Relaxed surfaces of CaPtO3 (R-3)

Miller indices refer to the conventional cell with roughly a = 5.4 Å, c = 14.9 Å. A slab's termination, or an adsorbate's site, needn't be the most stable one. Unless it was free, the lattice is the bulk crystal's, which may come from another functional.

A (0001) slab (6 Ca, 18 O and 6 Pt atoms), relaxed in r2SCAN:
30
Lattice="5.4345 0 0 -2.7172 4.7064 0 0 0 29.0971" pbc="T T F"
O 2.183 0.032 8.347
O 4.315 1.875 8.347
O 1.653 2.8 8.347
Ca 0 0 8.47
Pt 0 3.138 9.411
Pt 2.717 1.569 9.499
O 0.847 1.601 10.495
O -1.754 3.173 10.495
O 0.907 4.639 10.495
Ca 0 0 11.748
Ca 0 3.138 12.362
O 1.675 0.11 13.474
O 4.502 1.396 13.474
O 1.975 3.2 13.474
Pt 2.717 1.569 14.469
Pt 0 0 14.628
O 3.65 0.173 15.623
O 1.042 1.459 15.623
O 3.46 3.075 15.623
Ca 0 3.138 16.736
Ca 2.717 1.569 17.349
O -0.907 1.636 18.602
O 1.754 3.103 18.602
O -0.847 4.674 18.602
Pt 0 0 19.598
Pt 0 3.138 19.686
Ca 2.717 1.569 20.627
O 0.534 1.537 20.75
O -1.653 3.475 20.75
O 1.119 4.401 20.75
